Relaxed surfaces of TiAu (P4/nmm)

Miller indices refer to the conventional cell with roughly a = 3.3 Å, c = 6.1 Å. A slab's termination, or an adsorbate's site, needn't be the most stable one. Unless it was free, the lattice is the bulk crystal's, which may come from another functional.

A (001) slab (4 Au and 4 Ti atoms), relaxed in RPBE:
8
Lattice="3.3761 0 0 0 3.3761 0 0 0 25.3102" pbc="T T F"
Au 2.532 2.532 7.292
Ti 0.844 0.844 8.731
Ti 2.532 2.532 10.398
Au 0.844 0.844 11.793
Au 2.532 2.532 13.518
Ti 0.844 0.844 14.913
Ti 2.532 2.532 16.579
Au 0.844 0.844 18.018

A (001) slab with S added as an adsorbate (16 Au, 1 S and 16 Ti atoms), relaxed in RPBE with the first 20 atoms held:
33
Lattice="6.7521 0 0 0 6.7521 0 0 0 25.3102" pbc="T T F"
Au 2.532 2.532 6.042
Au 5.908 2.532 6.042
Au 2.532 5.908 6.042
Au 5.908 5.908 6.042
Ti 0.844 0.844 7.481
Ti 4.22 0.844 7.481
Ti 0.844 4.22 7.481
Ti 4.22 4.22 7.481
Ti 2.532 2.532 9.148
Ti 5.908 2.532 9.148
Ti 2.532 5.908 9.148
Ti 5.908 5.908 9.148
Au 0.844 0.844 10.543
Au 4.22 0.844 10.543
Au 0.844 4.22 10.543
Au 4.22 4.22 10.543
Au 2.532 2.532 12.268
Au 5.908 2.532 12.268
Au 2.532 5.908 12.268
Au 5.908 5.908 12.268
Ti 0.859 0.859 13.655
Ti 4.205 0.859 13.655
Ti 0.859 4.205 13.656
Ti 4.205 4.205 13.656
Ti 5.908 2.533 15.274
Ti 2.532 5.91 15.274
Ti 5.908 5.909 15.271
Ti 2.532 2.531 15.44
Au 0.759 0.762 16.739
Au 4.305 0.762 16.739
Au 0.763 4.303 16.738
Au 4.302 4.303 16.738
S 2.532 2.539 17.837
